Relaxed structures from a DFT study of an adlayer of CO on Si-terminated C49-TiSi2(021) (axes a < c < b)

They can include metastable forms and reference structures, such as a clean host or a free molecule. Learned potentials proposed many of the starting structures, and made any amorphous part.

A slab (C13O13Si60Ti30), relaxed in rev-vdW-DF2 with the first 50 atoms held:
116
Lattice="11.7086 0 0 -1.6479 11.592 0 0 0 25" pbc="T T F"
Si 1.822 2.099 6
Si 10.859 4.418 6
Si 8.188 6.736 6
Si 5.517 9.055 6
Si 2.845 11.373 6
Si 8.806 2.053 6.371
Si 6.135 4.371 6.371
Si 3.464 6.689 6.371
Si 0.793 9.008 6.371
Si 9.83 11.326 6.371
Ti 7.108 0.096 7.026
Ti 4.437 2.414 7.026
Ti 1.766 4.732 7.026
Ti -0.906 7.051 7.026
Ti 8.132 9.369 7.026
Ti 11.299 2.226 7.299
Ti 8.627 4.544 7.299
Ti 5.956 6.863 7.299
Ti 3.285 9.181 7.299
Ti 0.614 11.499 7.299
Si 9.6 0.269 7.954
Si 6.929 2.587 7.954
Si 4.258 4.906 7.954
Si 1.586 7.224 7.954
Si -1.085 9.543 7.954
Si 4.876 0.222 8.325
Si 2.205 2.541 8.325
Si -0.466 4.859 8.325
Si 8.571 7.177 8.325
Si 5.9 9.496 8.325
Si 0.732 0.844 9.162
Si 9.77 3.162 9.162
Si 7.098 5.481 9.162
Si 4.427 7.799 9.162
Si 1.756 10.117 9.162
Si 7.717 0.797 9.533
Si 5.045 3.115 9.533
Si 2.374 5.434 9.533
Si -0.297 7.752 9.533
Si 8.74 10.07 9.533
Ti 3.347 1.158 10.188
Ti 0.676 3.477 10.188
Ti 9.713 5.795 10.188
Ti 7.042 8.114 10.188
Ti 4.371 10.432 10.188
Ti 10.209 0.97 10.46
Ti 7.538 3.289 10.46
Ti 4.866 5.607 10.46
Ti 2.195 7.926 10.46
Ti -0.476 10.244 10.46
Si 5.837 1.33 11.072
Si 3.164 3.652 11.077
Si 0.497 5.966 11.078
Si 9.532 8.287 11.078
Si 6.865 10.602 11.078
Si 1.115 1.287 11.542
Si 10.139 3.587 11.548
Si 7.468 5.906 11.548
Si 4.812 8.24 11.542
Si 2.128 10.546 11.545
Si 8.634 1.845 12.273
Si 5.954 4.171 12.273
Si 0.622 8.81 12.271
Si 3.347 6.552 12.38
Si 9.71 11.191 12.379
Si 3.945 1.842 12.686
Si 1.274 4.17 12.685
Si 10.306 6.478 12.689
Si 7.646 8.802 12.685
Si 4.962 11.122 12.685
Ti 11.271 2.199 13.545
Ti 8.595 4.506 13.544
Ti 5.934 6.832 13.545
Ti 3.254 9.144 13.539
Ti 0.581 11.463 13.539
Ti 6.456 2.043 13.652
Ti 3.793 4.329 13.661
Ti 1.079 6.685 13.651
Ti 10.162 8.964 13.651
Ti 7.446 11.319 13.661
Si 5.794 9.379 14.15
Si 4.772 0.103 14.153
Si 2.104 2.419 14.153
Si -0.566 4.745 14.167
Si 8.474 7.063 14.17
Si 8.844 2.11 14.722
Si 6.186 4.416 14.721
Si 3.505 6.742 14.718
Si 0.833 9.054 14.724
Si 9.875 11.373 14.717
C 8.966 4.926 15.518
C 3.619 9.428 15.55
C 2.45 0.263 15.552
C 6.058 1.601 15.631
C -0.098 2.456 15.563
C 6.142 7.214 15.561
C 3.424 4.13 15.686
C 0.92 6.286 15.673
C 9.801 8.753 15.676
C 7.303 10.919 15.684
C 8.825 2.134 16.593
C 6.223 4.418 16.593
C 0.876 9.085 16.599
O 2.584 0.461 16.696
O 0.067 2.603 16.71
O 9.146 5.13 16.66
O 6.264 7.403 16.708
O 3.801 9.592 16.692
O 5.88 1.41 16.771
O 3.23 4.03 16.829
O 0.846 6.082 16.817
O 9.615 8.651 16.82
O 7.233 10.707 16.826
O 8.753 2.051 17.73
O 6.166 4.361 17.733
O 0.853 9.033 17.738

A slab (C13O13Si60Ti30), relaxed in rev-vdW-DF2 with the first 50 atoms held:
116
Lattice="11.7086 0 0 -1.6479 11.592 0 0 0 25" pbc="T T F"
Si 1.822 2.099 6
Si 10.859 4.418 6
Si 8.188 6.736 6
Si 5.517 9.055 6
Si 2.845 11.373 6
Si 8.806 2.053 6.371
Si 6.135 4.371 6.371
Si 3.464 6.689 6.371
Si 0.793 9.008 6.371
Si 9.83 11.326 6.371
Ti 7.108 0.096 7.026
Ti 4.437 2.414 7.026
Ti 1.766 4.732 7.026
Ti -0.906 7.051 7.026
Ti 8.132 9.369 7.026
Ti 11.299 2.226 7.299
Ti 8.627 4.544 7.299
Ti 5.956 6.863 7.299
Ti 3.285 9.181 7.299
Ti 0.614 11.499 7.299
Si 9.6 0.269 7.954
Si 6.929 2.587 7.954
Si 4.258 4.906 7.954
Si 1.586 7.224 7.954
Si -1.085 9.543 7.954
Si 4.876 0.222 8.325
Si 2.205 2.541 8.325
Si -0.466 4.859 8.325
Si 8.571 7.177 8.325
Si 5.9 9.496 8.325
Si 0.732 0.844 9.162
Si 9.77 3.162 9.162
Si 7.098 5.481 9.162
Si 4.427 7.799 9.162
Si 1.756 10.117 9.162
Si 7.717 0.797 9.533
Si 5.045 3.115 9.533
Si 2.374 5.434 9.533
Si -0.297 7.752 9.533
Si 8.74 10.07 9.533
Ti 3.347 1.158 10.188
Ti 0.676 3.477 10.188
Ti 9.713 5.795 10.188
Ti 7.042 8.114 10.188
Ti 4.371 10.432 10.188
Ti 10.209 0.97 10.46
Ti 7.538 3.289 10.46
Ti 4.866 5.607 10.46
Ti 2.195 7.926 10.46
Ti -0.476 10.244 10.46
Si 5.833 1.334 11.079
Si 3.168 3.651 11.086
Si 0.5 5.963 11.079
Si 9.534 8.282 11.072
Si 6.858 10.604 11.072
Si 7.484 5.92 11.537
Si 4.807 8.242 11.537
Si 1.1 1.268 11.553
Si 10.142 3.585 11.55
Si 2.122 10.546 11.55
Si 8.629 1.849 12.274
Si 0.617 8.803 12.274
Si 9.649 11.118 12.274
Si 6.012 4.231 12.366
Si 3.342 6.548 12.365
Si 3.948 1.847 12.693
Si 1.273 4.169 12.693
Si 10.305 6.479 12.69
Si 7.638 8.801 12.684
Si 4.964 11.114 12.69
Ti 8.593 4.507 13.535
Ti 5.925 6.826 13.516
Ti 3.253 9.142 13.535
Ti 11.274 2.193 13.56
Ti 0.584 11.471 13.56
Ti 6.466 2.011 13.66
Ti 3.766 4.339 13.671
Ti 1.081 6.684 13.66
Ti 10.15 8.998 13.655
Ti 7.479 11.316 13.655
Si 8.457 7.056 14.143
Si 5.796 9.366 14.144
Si 4.784 0.103 14.177
Si 2.112 2.433 14.189
Si -0.571 4.751 14.177
Si 8.858 2.096 14.723
Si 6.186 4.414 14.7
Si 3.499 6.745 14.7
Si 0.828 9.065 14.723
Si 9.875 11.377 14.722
C 2.576 0.278 15.542
C -0.087 2.589 15.542
C 8.781 4.903 15.553
C 6.078 7.004 15.581
C 9.776 8.541 15.635
C 3.617 9.383 15.554
C 7.08 10.883 15.635
C 6.069 1.827 15.682
C 3.651 4.206 15.742
C 0.955 6.265 15.681
C 8.864 2.11 16.595
C 0.838 9.071 16.595
C 9.858 11.359 16.59
O 2.735 0.469 16.689
O 0.08 2.774 16.688
O 8.901 5.095 16.7
O 6.189 7.131 16.732
O 3.789 9.529 16.7
O 5.858 1.747 16.824
O 0.906 6.044 16.823
O 9.613 8.334 16.774
O 6.897 10.694 16.775
O 3.572 4.115 16.895
O 8.78 2.055 17.733
O 0.793 8.979 17.733
O 9.773 11.262 17.727

A slab (C15O15Si60Ti30), relaxed in rev-vdW-DF2 with the first 50 atoms held:
120
Lattice="11.7086 0 0 -1.6479 11.592 0 0 0 25" pbc="T T F"
Si 1.822 2.099 6
Si 10.859 4.418 6
Si 8.188 6.736 6
Si 5.517 9.055 6
Si 2.845 11.373 6
Si 8.806 2.053 6.371
Si 6.135 4.371 6.371
Si 3.464 6.689 6.371
Si 0.793 9.008 6.371
Si 9.83 11.326 6.371
Ti 7.108 0.096 7.026
Ti 4.437 2.414 7.026
Ti 1.766 4.732 7.026
Ti -0.906 7.051 7.026
Ti 8.132 9.369 7.026
Ti 11.299 2.226 7.299
Ti 8.627 4.544 7.299
Ti 5.956 6.863 7.299
Ti 3.285 9.181 7.299
Ti 0.614 11.499 7.299
Si 9.6 0.269 7.954
Si 6.929 2.587 7.954
Si 4.258 4.906 7.954
Si 1.586 7.224 7.954
Si -1.085 9.543 7.954
Si 4.876 0.222 8.325
Si 2.205 2.541 8.325
Si -0.466 4.859 8.325
Si 8.571 7.177 8.325
Si 5.9 9.496 8.325
Si 0.732 0.844 9.162
Si 9.77 3.162 9.162
Si 7.098 5.481 9.162
Si 4.427 7.799 9.162
Si 1.756 10.117 9.162
Si 7.717 0.797 9.533
Si 5.045 3.115 9.533
Si 2.374 5.434 9.533
Si -0.297 7.752 9.533
Si 8.74 10.07 9.533
Ti 3.347 1.158 10.188
Ti 0.676 3.477 10.188
Ti 9.713 5.795 10.188
Ti 7.042 8.114 10.188
Ti 4.371 10.432 10.188
Ti 10.209 0.97 10.46
Ti 7.538 3.289 10.46
Ti 4.866 5.607 10.46
Ti 2.195 7.926 10.46
Ti -0.476 10.244 10.46
Si 5.836 1.328 11.069
Si 3.165 3.646 11.069
Si 0.493 5.965 11.069
Si 9.53 8.284 11.069
Si 6.859 10.602 11.069
Si 1.093 1.26 11.547
Si 10.13 3.578 11.547
Si 7.459 5.896 11.547
Si 4.788 8.215 11.547
Si 2.117 10.534 11.547
Si 8.617 1.836 12.273
Si 5.946 4.154 12.274
Si 3.275 6.473 12.275
Si 0.604 8.792 12.275
Si 9.64 11.111 12.274
Si 3.947 1.848 12.679
Si 1.276 4.168 12.678
Si 10.312 6.488 12.678
Si 7.638 8.806 12.679
Si 4.968 11.122 12.68
Ti 11.277 2.202 13.561
Ti 8.606 4.521 13.56
Ti 5.934 6.838 13.559
Ti 3.261 9.156 13.559
Ti 0.591 11.475 13.559
Ti 6.458 2.045 13.669
Ti 3.787 4.362 13.669
Ti 1.114 6.681 13.668
Ti 10.15 9.001 13.668
Ti 7.48 11.32 13.669
Si 4.775 0.107 14.149
Si 2.105 2.424 14.145
Si -0.568 4.744 14.142
Si 8.468 7.064 14.144
Si 5.797 9.382 14.149
Si 8.861 2.113 14.723
Si 6.189 4.433 14.723
Si 3.518 6.751 14.723
Si 0.847 9.068 14.723
Si 9.885 11.386 14.723
C 2.587 0.293 15.539
C -0.068 2.633 15.535
C 8.966 4.956 15.534
C 6.282 7.255 15.538
C 3.599 9.561 15.541
C 6.088 1.622 15.656
C 3.419 3.928 15.654
C 0.731 6.257 15.653
C 9.745 8.601 15.653
C 7.086 10.919 15.656
C 8.868 2.17 16.59
C 6.201 4.454 16.59
C 3.51 6.755 16.59
C 0.812 9.085 16.59
C 9.863 11.44 16.589
O 2.752 0.49 16.684
O 0.106 2.844 16.676
O 9.14 5.168 16.675
O 6.448 7.454 16.683
O 3.758 9.753 16.688
O 5.922 1.434 16.798
O 3.257 3.732 16.795
O 0.556 6.07 16.793
O 9.552 8.433 16.793
O 6.901 10.749 16.797
O 8.809 2.169 17.732
O 6.146 4.402 17.731
O 3.427 6.676 17.728
O 0.691 9.026 17.726
O 9.759 11.437 17.728

A slab (C15O15Si60Ti30), relaxed in rev-vdW-DF2 with the first 50 atoms held:
120
Lattice="11.7086 0 0 -1.6479 11.592 0 0 0 25" pbc="T T F"
Si 1.822 2.099 6
Si 10.859 4.418 6
Si 8.188 6.736 6
Si 5.517 9.055 6
Si 2.845 11.373 6
Si 8.806 2.053 6.371
Si 6.135 4.371 6.371
Si 3.464 6.689 6.371
Si 0.793 9.008 6.371
Si 9.83 11.326 6.371
Ti 7.108 0.096 7.026
Ti 4.437 2.414 7.026
Ti 1.766 4.732 7.026
Ti -0.906 7.051 7.026
Ti 8.132 9.369 7.026
Ti 11.299 2.226 7.299
Ti 8.627 4.544 7.299
Ti 5.956 6.863 7.299
Ti 3.285 9.181 7.299
Ti 0.614 11.499 7.299
Si 9.6 0.269 7.954
Si 6.929 2.587 7.954
Si 4.258 4.906 7.954
Si 1.586 7.224 7.954
Si -1.085 9.543 7.954
Si 4.876 0.222 8.325
Si 2.205 2.541 8.325
Si -0.466 4.859 8.325
Si 8.571 7.177 8.325
Si 5.9 9.496 8.325
Si 0.732 0.844 9.162
Si 9.77 3.162 9.162
Si 7.098 5.481 9.162
Si 4.427 7.799 9.162
Si 1.756 10.117 9.162
Si 7.717 0.797 9.533
Si 5.045 3.115 9.533
Si 2.374 5.434 9.533
Si -0.297 7.752 9.533
Si 8.74 10.07 9.533
Ti 3.347 1.158 10.188
Ti 0.676 3.477 10.188
Ti 9.713 5.795 10.188
Ti 7.042 8.114 10.188
Ti 4.371 10.432 10.188
Ti 10.209 0.97 10.46
Ti 7.538 3.289 10.46
Ti 4.866 5.607 10.46
Ti 2.195 7.926 10.46
Ti -0.476 10.244 10.46
Si 5.836 1.327 11.069
Si 3.165 3.646 11.069
Si 0.493 5.964 11.069
Si 9.531 8.283 11.069
Si 6.859 10.601 11.07
Si 1.093 1.259 11.547
Si 10.131 3.577 11.547
Si 7.459 5.896 11.547
Si 4.788 8.214 11.547
Si 2.117 10.533 11.547
Si 8.619 1.835 12.274
Si 5.948 4.153 12.274
Si 3.276 6.471 12.274
Si 0.605 8.79 12.274
Si 9.642 11.109 12.274
Si 3.948 1.847 12.679
Si 1.276 4.167 12.679
Si 10.313 6.486 12.679
Si 7.641 8.803 12.679
Si 4.97 11.121 12.679
Ti 11.278 2.201 13.56
Ti 8.607 4.519 13.559
Ti 5.935 6.836 13.56
Ti 3.264 9.155 13.559
Ti 0.592 11.474 13.559
Ti 6.459 2.043 13.669
Ti 3.788 4.362 13.669
Ti 1.116 6.68 13.669
Ti 10.153 8.999 13.669
Ti 7.482 11.318 13.67
Si 4.776 0.105 14.147
Si 2.106 2.423 14.145
Si -0.566 4.743 14.145
Si 8.471 7.061 14.146
Si 5.799 9.378 14.146
Si 8.861 2.115 14.723
Si 6.189 4.433 14.723
Si 3.517 6.751 14.723
Si 0.847 9.069 14.723
Si 9.885 11.387 14.723
C 2.598 0.289 15.538
C -0.065 2.616 15.536
C 8.973 4.93 15.537
C 6.298 7.242 15.538
C 3.622 9.558 15.539
C 6.1 1.602 15.655
C 3.431 3.92 15.655
C 0.754 6.245 15.655
C 9.783 8.572 15.655
C 7.111 10.883 15.655
C 8.889 2.117 16.59
C 6.221 4.426 16.59
C 3.543 6.742 16.59
C 0.861 9.07 16.59
C 9.895 11.401 16.59
O 2.77 0.483 16.683
O 0.112 2.815 16.679
O 9.15 5.126 16.68
O 6.472 7.436 16.682
O 3.794 9.75 16.683
O 5.944 1.401 16.796
O 3.276 3.717 16.795
O 0.595 6.048 16.796
O 9.617 8.381 16.796
O 6.947 10.688 16.795
O 8.855 2.038 17.73
O 6.191 4.335 17.73
O 3.506 6.65 17.73
O 0.808 8.991 17.73
O 9.836 11.338 17.731

A slab (C15O15Si60Ti30), relaxed in rev-vdW-DF2 with the first 50 atoms held:
120
Lattice="11.7086 0 0 -1.6479 11.592 0 0 0 25" pbc="T T F"
Si 1.822 2.099 6
Si 10.859 4.418 6
Si 8.188 6.736 6
Si 5.517 9.055 6
Si 2.845 11.373 6
Si 8.806 2.053 6.371
Si 6.135 4.371 6.371
Si 3.464 6.689 6.371
Si 0.793 9.008 6.371
Si 9.83 11.326 6.371
Ti 7.108 0.096 7.026
Ti 4.437 2.414 7.026
Ti 1.766 4.732 7.026
Ti -0.906 7.051 7.026
Ti 8.132 9.369 7.026
Ti 11.299 2.226 7.299
Ti 8.627 4.544 7.299
Ti 5.956 6.863 7.299
Ti 3.285 9.181 7.299
Ti 0.614 11.499 7.299
Si 9.6 0.269 7.954
Si 6.929 2.587 7.954
Si 4.258 4.906 7.954
Si 1.586 7.224 7.954
Si -1.085 9.543 7.954
Si 4.876 0.222 8.325
Si 2.205 2.541 8.325
Si -0.466 4.859 8.325
Si 8.571 7.177 8.325
Si 5.9 9.496 8.325
Si 0.732 0.844 9.162
Si 9.77 3.162 9.162
Si 7.098 5.481 9.162
Si 4.427 7.799 9.162
Si 1.756 10.117 9.162
Si 7.717 0.797 9.533
Si 5.045 3.115 9.533
Si 2.374 5.434 9.533
Si -0.297 7.752 9.533
Si 8.74 10.07 9.533
Ti 3.347 1.158 10.188
Ti 0.676 3.477 10.188
Ti 9.713 5.795 10.188
Ti 7.042 8.114 10.188
Ti 4.371 10.432 10.188
Ti 10.209 0.97 10.46
Ti 7.538 3.289 10.46
Ti 4.866 5.607 10.46
Ti 2.195 7.926 10.46
Ti -0.476 10.244 10.46
Si 5.821 1.336 11.091
Si 3.176 3.646 11.093
Si 0.491 5.976 11.093
Si 9.541 8.27 11.091
Si 6.864 10.607 11.073
Si 1.106 1.251 11.511
Si 10.12 3.59 11.511
Si 4.795 8.223 11.549
Si 7.468 5.89 11.556
Si 2.109 10.541 11.556
Si 8.635 1.859 12.275
Si 5.949 4.141 12.262
Si 3.289 6.488 12.283
Si 0.592 8.791 12.262
Si 9.662 11.129 12.275
Si 1.261 4.151 12.633
Si 3.935 1.879 12.728
Si 10.344 6.478 12.728
Si 7.656 8.809 12.684
Si 4.973 11.138 12.685
Ti 11.207 2.12 13.276
Ti 8.689 4.5 13.594
Ti 5.953 6.858 13.563
Ti 3.28 9.177 13.563
Ti 0.561 11.554 13.594
Ti 6.481 2.059 13.674
Ti 3.803 4.375 13.653
Ti 1.125 6.699 13.653
Ti 10.164 9.025 13.674
Ti 7.494 11.333 13.671
Si 5.816 9.4 14.145
Si 4.778 0.128 14.165
Si 8.491 7.066 14.165
Si 1.946 2.531 14.278
Si -0.439 4.601 14.279
Si 8.917 2.123 14.717
Si 6.232 4.459 14.706
Si 3.515 6.748 14.732
Si 0.866 9.116 14.706
Si 9.884 11.445 14.717
C 0.461 3.229 15.435
C 6.278 7.27 15.547
C 3.643 9.556 15.547
C 2.606 0.433 15.557
C 9.099 4.959 15.557
C 6.158 1.631 15.671
C 3.57 3.946 15.656
C 0.734 6.408 15.656
C 9.786 8.644 15.671
C 7.117 10.899 15.658
O 0.051 2.757 16.483
C 9.012 2.143 16.6
C 6.346 4.465 16.567
C 3.506 6.736 16.6
C 0.856 9.229 16.567
C 9.891 11.541 16.6
O 2.8 0.645 16.695
O 9.282 5.181 16.695
O 6.431 7.468 16.692
O 3.817 9.736 16.693
O 6.025 1.434 16.814
O 3.483 3.724 16.798
O 0.527 6.29 16.799
O 9.61 8.484 16.814
O 6.956 10.713 16.8
O 8.938 2.109 17.74
O 6.44 4.4 17.705
O 3.414 6.629 17.736
O 0.779 9.313 17.705
O 9.868 11.462 17.74

A slab (C15O15Si60Ti30), relaxed in rev-vdW-DF2 with the first 50 atoms held:
120
Lattice="11.7086 0 0 -1.6479 11.592 0 0 0 25" pbc="T T F"
Si 1.822 2.099 6
Si 10.859 4.418 6
Si 8.188 6.736 6
Si 5.517 9.055 6
Si 2.845 11.373 6
Si 8.806 2.053 6.371
Si 6.135 4.371 6.371
Si 3.464 6.689 6.371
Si 0.793 9.008 6.371
Si 9.83 11.326 6.371
Ti 7.108 0.096 7.026
Ti 4.437 2.414 7.026
Ti 1.766 4.732 7.026
Ti -0.906 7.051 7.026
Ti 8.132 9.369 7.026
Ti 11.299 2.226 7.299
Ti 8.627 4.544 7.299
Ti 5.956 6.863 7.299
Ti 3.285 9.181 7.299
Ti 0.614 11.499 7.299
Si 9.6 0.269 7.954
Si 6.929 2.587 7.954
Si 4.258 4.906 7.954
Si 1.586 7.224 7.954
Si -1.085 9.543 7.954
Si 4.876 0.222 8.325
Si 2.205 2.541 8.325
Si -0.466 4.859 8.325
Si 8.571 7.177 8.325
Si 5.9 9.496 8.325
Si 0.732 0.844 9.162
Si 9.77 3.162 9.162
Si 7.098 5.481 9.162
Si 4.427 7.799 9.162
Si 1.756 10.117 9.162
Si 7.717 0.797 9.533
Si 5.045 3.115 9.533
Si 2.374 5.434 9.533
Si -0.297 7.752 9.533
Si 8.74 10.07 9.533
Ti 3.347 1.158 10.188
Ti 0.676 3.477 10.188
Ti 9.713 5.795 10.188
Ti 7.042 8.114 10.188
Ti 4.371 10.432 10.188
Ti 10.209 0.97 10.46
Ti 7.538 3.289 10.46
Ti 4.866 5.607 10.46
Ti 2.195 7.926 10.46
Ti -0.476 10.244 10.46
Si 5.835 1.327 11.071
Si 3.149 3.65 11.08
Si 0.505 5.96 11.081
Si 9.525 8.294 11.081
Si 6.865 10.587 11.08
Si 10.129 3.58 11.537
Si 7.461 5.895 11.537
Si 2.125 10.543 11.549
Si 1.082 1.267 11.556
Si 4.797 8.205 11.557
Si 8.631 1.852 12.272
Si 5.961 4.169 12.272
Si 3.273 6.459 12.252
Si 0.618 8.806 12.276
Si 9.629 11.104 12.252
Si 10.319 6.493 12.616
Si 3.936 1.857 12.677
Si 1.272 4.182 12.703
Si 7.656 8.803 12.703
Si 4.98 11.113 12.677
Ti 8.527 4.429 13.402
Ti 11.241 2.278 13.606
Ti 3.787 4.371 13.648
Ti 1.127 6.686 13.636
Ti 6.016 6.813 13.607
Ti 10.155 9.012 13.636
Ti 3.275 9.171 13.562
Ti 7.489 11.32 13.648
Ti 0.606 11.488 13.562
Ti 6.453 2.039 13.656
Si 4.784 0.116 14.136
Si 2.095 2.441 14.165
Si 5.817 9.373 14.165
Si -0.674 4.858 14.266
Si 8.599 6.971 14.266
Si 8.842 2.075 14.709
Si 6.153 4.409 14.709
Si 3.542 6.762 14.699
Si 0.838 9.06 14.724
Si 9.891 11.414 14.699
C 9.449 5.49 15.223
C 2.607 0.267 15.547
C 3.592 9.575 15.547
C 6.114 1.649 15.65
C -0.083 2.734 15.572
C 3.487 3.929 15.64
C 0.899 6.268 15.634
C 6.413 7.259 15.572
C 9.774 8.728 15.634
C 7.093 10.961 15.639
O 8.708 4.637 15.812
C 8.889 2.221 16.596
C 6.29 4.478 16.596
C 3.651 6.763 16.558
C 0.825 9.045 16.592
C 9.876 11.522 16.558
O 2.782 0.448 16.692
O 0.114 2.952 16.708
O 6.601 7.484 16.708
O 3.747 9.773 16.692
O 5.957 1.47 16.794
O 3.375 3.725 16.786
O 0.806 6.045 16.777
O 9.566 8.605 16.777
O 6.907 10.822 16.786
O 11.442 0.021 17.695
O 8.927 2.256 17.736
O 6.318 4.523 17.736
O 3.751 6.695 17.696
O 0.731 8.937 17.727

A slab (C16O16Si60Ti30), relaxed in rev-vdW-DF2 with the first 50 atoms held:
122
Lattice="11.7086 0 0 -1.6479 11.592 0 0 0 25" pbc="T T F"
Si 1.822 2.099 6
Si 10.859 4.418 6
Si 8.188 6.736 6
Si 5.517 9.055 6
Si 2.845 11.373 6
Si 8.806 2.053 6.371
Si 6.135 4.371 6.371
Si 3.464 6.689 6.371
Si 0.793 9.008 6.371
Si 9.83 11.326 6.371
Ti 7.108 0.096 7.026
Ti 4.437 2.414 7.026
Ti 1.766 4.732 7.026
Ti -0.906 7.051 7.026
Ti 8.132 9.369 7.026
Ti 11.299 2.226 7.299
Ti 8.627 4.544 7.299
Ti 5.956 6.863 7.299
Ti 3.285 9.181 7.299
Ti 0.614 11.499 7.299
Si 9.6 0.269 7.954
Si 6.929 2.587 7.954
Si 4.258 4.906 7.954
Si 1.586 7.224 7.954
Si -1.085 9.543 7.954
Si 4.876 0.222 8.325
Si 2.205 2.541 8.325
Si -0.466 4.859 8.325
Si 8.571 7.177 8.325
Si 5.9 9.496 8.325
Si 0.732 0.844 9.162
Si 9.77 3.162 9.162
Si 7.098 5.481 9.162
Si 4.427 7.799 9.162
Si 1.756 10.117 9.162
Si 7.717 0.797 9.533
Si 5.045 3.115 9.533
Si 2.374 5.434 9.533
Si -0.297 7.752 9.533
Si 8.74 10.07 9.533
Ti 3.347 1.158 10.188
Ti 0.676 3.477 10.188
Ti 9.713 5.795 10.188
Ti 7.042 8.114 10.188
Ti 4.371 10.432 10.188
Ti 10.209 0.97 10.46
Ti 7.538 3.289 10.46
Ti 4.866 5.607 10.46
Ti 2.195 7.926 10.46
Ti -0.476 10.244 10.46
Si 5.837 1.329 11.065
Si 3.159 3.652 11.073
Si 0.489 5.96 11.098
Si 9.537 8.278 11.073
Si 6.86 10.603 11.065
Si 1.102 1.252 11.536
Si 10.101 3.544 11.527
Si 7.45 5.904 11.536
Si 4.798 8.227 11.54
Si 2.127 10.545 11.54
Si 8.591 1.805 12.244
Si 5.954 4.166 12.286
Si 3.301 6.497 12.27
Si 0.625 8.819 12.27
Si 9.653 11.117 12.286
Si 3.957 1.852 12.667
Si 1.299 4.166 12.696
Si 10.308 6.51 12.697
Si 7.642 8.815 12.667
Si 4.973 11.126 12.664
Ti 11.324 2.139 13.543
Ti 8.538 4.557 13.544
Ti 5.925 6.856 13.539
Ti 0.611 11.468 13.539
Ti 3.775 4.372 13.649
Ti 1.144 6.715 13.637
Ti 10.163 8.989 13.649
Ti 3.279 9.175 13.551
Ti 6.464 2.041 13.662
Ti 7.476 11.324 13.662
Si 4.785 0.11 14.136
Si 2.113 2.419 14.138
Si 8.463 7.069 14.137
Si 5.801 9.389 14.136
Si -0.606 4.699 14.199
Si 8.898 2.158 14.687
Si 6.147 4.419 14.728
Si 3.526 6.749 14.709
Si 0.843 9.078 14.709
Si 9.875 11.345 14.728
C 2.716 0.388 15.484
C 0.18 2.159 15.506
C 8.477 5.119 15.507
C 6.368 7.38 15.483
C 3.625 9.578 15.535
C 6.162 1.564 15.647
C 3.243 4.014 15.61
C 9.879 8.414 15.611
C 7.042 10.958 15.646
C 1.116 6.684 15.656
C -0.625 4.677 16.034
C 8.966 2.238 16.546
O 2.929 0.648 16.611
C 5.992 4.323 16.61
C 3.788 6.788 16.583
O 6.596 7.628 16.61
C 0.838 9.343 16.583
C 9.795 11.181 16.61
O 0.388 2.137 16.67
O 2.961 3.904 16.742
O 8.427 5.322 16.67
O 9.808 8.121 16.743
O 3.803 9.786 16.676
O 6.042 1.329 16.785
O 1.116 6.685 16.834
O 6.823 10.808 16.784
O -0.637 4.663 17.182
O 8.964 2.239 17.691
O 5.67 4.144 17.692
O 4.065 6.846 17.688
O 0.846 9.628 17.688
O 9.656 10.838 17.692
